Relaxed surfaces of Mg9Si5 (P63/m)

Miller indices refer to the conventional cell with roughly a = 7.1 Å, c = 12.3 Å. A slab's termination, or an adsorbate's site, needn't be the most stable one. Unless it was free, the lattice is the bulk crystal's, which may come from another functional.

A (11-23) slab (54 Mg and 30 Si atoms), relaxed in RPBE with the first 28 atoms held:
84
Lattice="12.536 0 0 6.268 16.4905 0 0 0 21.4143" pbc="T T F"
Si 6.268 1.348 9.884
Si 2.089 1.47 9.99
Si 8.357 7.007 10.026
Mg 8.279 4.231 10.054
Mg 14.547 9.732 10.058
Si 14.625 12.545 10.062
Si 6.268 12.667 10.168
Mg 7.986 15.059 10.247
Mg 12.989 14.966 10.354
Mg 13.063 3.719 10.639
Mg 14.707 6.527 10.576
Mg 6.795 9.22 10.643
Mg 8.806 0.949 10.672
Mg 3.73 3.63 10.742
Mg 9.998 9.13 10.745
Mg 8.806 11.938 10.669
Mg 12.009 0.859 10.775
Mg 12.009 11.849 10.772
Mg 16.633 14.542 10.839
Mg 5.815 6.103 11.06
Mg 10.818 6.01 11.167
Si 12.536 8.402 11.246
Mg 4.257 0.347 11.36
Si 10.447 3.109 11.424
Si 4.179 8.524 11.352
Mg 16.793 11.337 11.356
Si 10.447 14.061 11.388
Si 6.268 3.23 11.53
Si 8.318 3.859 7.278
Si 14.585 9.324 7.264
Mg 14.552 6.629 7.417
Si 8.29 14.981 7.417
Mg 8.177 12.292 7.514
Mg 8.048 1.134 7.639
Si 12.778 3.88 7.646
Si 12.557 15.609 7.73
Mg 0.555 0.768 7.836
Mg 16.165 11.434 7.848
Mg 13.096 11.538 7.831
Mg 2.764 3.361 7.853
Mg 6.85 6.091 7.914
Mg 9.947 5.883 7.955
Mg 5.755 14.26 8.022
Mg 14.949 14.428 8.018
Mg 3.933 0.401 8.078
Mg 8.409 9.146 8.086
Mg 5.817 3.332 8.16
Mg 12.178 8.625 8.449
Si 6.165 10.801 8.414
Mg 10.534 2.747 8.473
Mg 4.411 8.484 8.529
Si 10.452 10.96 8.533
Mg 10.61 13.856 8.456
Si 4.236 5.567 8.637
Si 16.744 16.434 8.63
Si 12.44 5.889 8.91
Si 6.364 15.18 12.505
Si 2.06 4.635 12.785
Si 14.569 15.501 12.777
Mg 2.002 1.831 12.941
Si 8.352 10.109 12.881
Mg 14.393 12.585 12.885
Mg 8.194 7.213 12.959
Si 12.639 10.268 13.001
Mg 6.626 12.443 12.966
Mg 6.719 1.246 13.255
Mg 8.603 4.177 13.336
Mg 10.395 11.923 13.328
Mg 3.855 6.64 13.396
Mg 13.049 6.809 13.393
Mg 11.954 14.977 13.5
Mg 8.857 15.186 13.459
Mg 9.773 1.217 13.561
Mg 11.981 3.811 13.578
Mg 5.708 9.531 13.583
Mg 15.175 9.635 13.566
Si 6.247 5.46 13.684
Si 12.294 0.698 13.769
Mg 4.488 3.444 13.775
Mg 10.627 8.776 13.9
Si 10.514 6.088 13.997
Mg 16.788 14.44 13.997
Si 4.218 0.719 14.136
Si 16.755 11.745 14.15

A (11-23) slab with C added as an adsorbate (1 C, 54 Mg and 30 Si atoms), relaxed in RPBE with the first 47 atoms held:
85
Lattice="12.536 0 0 6.268 16.4905 0 0 0 21.4143" pbc="T T F"
Si 8.318 3.859 6.028
Si 14.585 9.324 6.014
Mg 14.552 6.629 6.167
Si 8.29 14.981 6.167
Mg 8.177 12.292 6.264
Mg 8.048 1.134 6.389
Si 12.778 3.88 6.396
Si 12.557 15.609 6.48
Mg 0.555 0.768 6.586
Mg 2.764 3.361 6.603
Mg 16.165 11.434 6.598
Mg 13.096 11.538 6.581
Mg 9.947 5.883 6.705
Mg 6.85 6.091 6.664
Mg 3.933 0.401 6.828
Mg 8.409 9.146 6.836
Mg 5.755 14.26 6.772
Mg 14.949 14.428 6.768
Mg 5.817 3.332 6.91
Mg 10.534 2.747 7.223
Mg 12.178 8.625 7.199
Si 6.165 10.801 7.164
Mg 10.61 13.856 7.206
Mg 4.411 8.484 7.279
Si 10.452 10.96 7.283
Si 4.236 5.567 7.387
Si 16.744 16.434 7.38
Si 12.44 5.889 7.66
Si 6.268 1.348 8.634
Si 2.089 1.47 8.74
Mg 8.279 4.231 8.804
Si 8.357 7.007 8.776
Mg 14.547 9.732 8.808
Si 14.625 12.545 8.812
Si 6.268 12.667 8.918
Mg 7.986 15.059 8.997
Mg 12.989 14.966 9.104
Mg 14.707 6.527 9.326
Mg 8.806 0.949 9.422
Mg 13.063 3.719 9.389
Mg 6.795 9.22 9.393
Mg 8.806 11.938 9.419
Mg 12.009 0.859 9.525
Mg 3.73 3.63 9.492
Mg 9.998 9.13 9.495
Mg 12.009 11.849 9.522
Mg 16.633 14.542 9.589
Mg 5.732 6.263 9.617
Mg 10.812 6.084 9.995
Si 12.528 8.577 10.14
Mg 16.788 11.343 10.094
Mg 4.246 0.448 10.182
Si 10.425 3.038 10.151
Si 10.446 14.025 10.227
Si 4.176 8.505 10.253
Si 6.231 3.664 10.418
Si 6.324 15.294 11.21
Si 2.028 4.577 11.581
Si 8.342 10.129 11.621
Mg 14.436 12.732 11.631
Si 14.566 15.641 11.58
Mg 8.228 7.24 11.686
Mg 6.595 12.566 11.654
Mg 1.829 1.719 11.841
Si 12.656 10.425 11.879
Mg 13.048 6.792 12.141
Mg 10.364 11.937 12.098
Mg 10.188 1.081 12.179
Mg 6.748 1.408 12.237
Mg 8.791 4.156 12.176
Mg 3.79 6.558 12.177
Mg 11.967 15.093 12.231
C 6.673 3.571 12.317
Si 6.238 5.441 12.274
Mg 5.727 9.701 12.344
Mg 8.78 15.219 12.264
Mg 11.956 3.818 12.362
Mg 15.176 9.728 12.4
Mg 4.431 3.352 12.629
Mg 10.663 8.818 12.622
Si 10.516 6.132 12.812
Si 4.157 0.699 12.936
Si 16.765 11.861 12.893
Mg 16.847 14.568 12.902
Si 12.49 0.27 13.21

A (11-23) slab with C added as an adsorbate (1 C, 54 Mg and 30 Si atoms), relaxed in RPBE with the first 47 atoms held:
85
Lattice="12.536 0 0 6.268 16.4905 0 0 0 21.4143" pbc="T T F"
Si 8.318 3.859 6.028
Si 14.585 9.324 6.014
Mg 14.552 6.629 6.167
Si 8.29 14.981 6.167
Mg 8.177 12.292 6.264
Mg 8.048 1.134 6.389
Si 12.778 3.88 6.396
Si 12.557 15.609 6.48
Mg 0.555 0.768 6.586
Mg 2.764 3.361 6.603
Mg 16.165 11.434 6.598
Mg 13.096 11.538 6.581
Mg 9.947 5.883 6.705
Mg 6.85 6.091 6.664
Mg 3.933 0.401 6.828
Mg 8.409 9.146 6.836
Mg 5.755 14.26 6.772
Mg 14.949 14.428 6.768
Mg 5.817 3.332 6.91
Mg 10.534 2.747 7.223
Mg 12.178 8.625 7.199
Si 6.165 10.801 7.164
Mg 10.61 13.856 7.206
Mg 4.411 8.484 7.279
Si 10.452 10.96 7.283
Si 4.236 5.567 7.387
Si 16.744 16.434 7.38
Si 12.44 5.889 7.66
Si 6.268 1.348 8.634
Si 2.089 1.47 8.74
Mg 8.279 4.231 8.804
Si 8.357 7.007 8.776
Mg 14.547 9.732 8.808
Si 14.625 12.545 8.812
Si 6.268 12.667 8.918
Mg 7.986 15.059 8.997
Mg 12.989 14.966 9.104
Mg 14.707 6.527 9.326
Mg 8.806 0.949 9.422
Mg 13.063 3.719 9.389
Mg 6.795 9.22 9.393
Mg 8.806 11.938 9.419
Mg 12.009 0.859 9.525
Mg 3.73 3.63 9.492
Mg 9.998 9.13 9.495
Mg 12.009 11.849 9.522
Mg 16.633 14.542 9.589
Mg 5.748 6.261 9.693
Mg 10.835 6.169 9.992
Mg 4.195 0.348 10.131
Si 12.525 8.583 10.111
Mg 16.804 11.338 10.112
Si 10.45 2.999 10.235
Si 4.14 8.511 10.171
Si 10.428 14.014 10.253
Si 6.312 3.657 10.575
Si 6.245 15.247 10.965
Si 2.022 4.619 11.563
Si 8.319 10.162 11.626
Mg 14.43 12.638 11.647
Si 14.608 15.502 11.58
Mg 6.685 1.252 11.697
Mg 8.159 7.304 11.721
Mg 1.881 1.73 11.772
Si 12.631 10.397 11.863
Mg 6.668 12.552 11.945
Mg 8.7 4.319 12.016
Mg 10.22 0.894 12.131
Mg 10.376 11.94 12.098
Mg 3.796 6.643 12.201
Mg 13.093 6.945 12.204
Mg 11.936 4.096 12.257
Mg 5.702 9.587 12.314
Mg 11.985 15.031 12.303
Si 6.228 5.486 12.381
Mg 15.13 9.623 12.378
Mg 8.842 15.149 12.425
Mg 4.408 3.442 12.596
Mg 10.603 8.883 12.661
C 6.712 14.666 12.728
Si 10.487 6.234 12.802
Si 4.245 0.744 12.874
Si 16.721 11.712 12.89
Mg 16.961 14.373 12.936
Si 0.054 0.052 13.06

A (11-23) slab (54 Mg and 30 Si atoms), relaxed in RPBE with the first 47 atoms held:
84
Lattice="12.536 0 0 6.268 16.4905 0 0 0 21.4143" pbc="T T F"
Si 8.318 3.859 6.028
Si 14.585 9.324 6.014
Mg 14.552 6.629 6.167
Si 8.29 14.981 6.167
Mg 8.177 12.292 6.264
Mg 8.048 1.134 6.389
Si 12.778 3.88 6.396
Si 12.557 15.609 6.48
Mg 0.555 0.768 6.586
Mg 2.764 3.361 6.603
Mg 16.165 11.434 6.598
Mg 13.096 11.538 6.581
Mg 9.947 5.883 6.705
Mg 6.85 6.091 6.664
Mg 3.933 0.401 6.828
Mg 8.409 9.146 6.836
Mg 5.755 14.26 6.772
Mg 14.949 14.428 6.768
Mg 5.817 3.332 6.91
Mg 10.534 2.747 7.223
Mg 12.178 8.625 7.199
Si 6.165 10.801 7.164
Mg 10.61 13.856 7.206
Mg 4.411 8.484 7.279
Si 10.452 10.96 7.283
Si 4.236 5.567 7.387
Si 16.744 16.434 7.38
Si 12.44 5.889 7.66
Si 6.268 1.348 8.634
Si 2.089 1.47 8.74
Mg 8.279 4.231 8.804
Si 8.357 7.007 8.776
Mg 14.547 9.732 8.808
Si 14.625 12.545 8.812
Si 6.268 12.667 8.918
Mg 7.986 15.059 8.997
Mg 12.989 14.966 9.104
Mg 14.707 6.527 9.326
Mg 8.806 0.949 9.422
Mg 13.063 3.719 9.389
Mg 6.795 9.22 9.393
Mg 8.806 11.938 9.419
Mg 12.009 0.859 9.525
Mg 3.73 3.63 9.492
Mg 9.998 9.13 9.495
Mg 12.009 11.849 9.522
Mg 16.633 14.542 9.589
Mg 5.734 6.281 9.682
Mg 10.8 6.086 9.974
Mg 4.196 0.364 10.105
Si 10.425 3.038 10.12
Si 12.522 8.578 10.148
Mg 16.782 11.346 10.084
Si 4.136 8.551 10.197
Si 10.446 14.021 10.225
Si 6.313 3.689 10.582
Si 6.358 15.272 11.207
Si 2.032 4.623 11.547
Si 8.337 10.141 11.626
Mg 14.435 12.709 11.634
Si 14.589 15.571 11.554
Mg 6.671 1.293 11.692
Mg 8.173 7.281 11.724
Mg 6.609 12.547 11.667
Mg 1.871 1.776 11.784
Si 12.641 10.44 11.87
Mg 8.672 4.274 12.008
Mg 13.043 6.798 12.145
Mg 10.355 11.948 12.102
Mg 10.056 1.131 12.203
Mg 3.796 6.651 12.163
Mg 11.928 3.806 12.33
Mg 5.705 9.66 12.333
Mg 11.963 15.066 12.268
Mg 8.8 15.276 12.289
Si 6.211 5.516 12.361
Mg 15.161 9.734 12.378
Mg 4.407 3.481 12.606
Mg 10.654 8.824 12.618
Si 10.501 6.131 12.769
Si 4.233 0.782 12.855
Si 16.769 11.856 12.888
Mg 16.867 14.575 12.873
Si 12.454 0.383 13.087
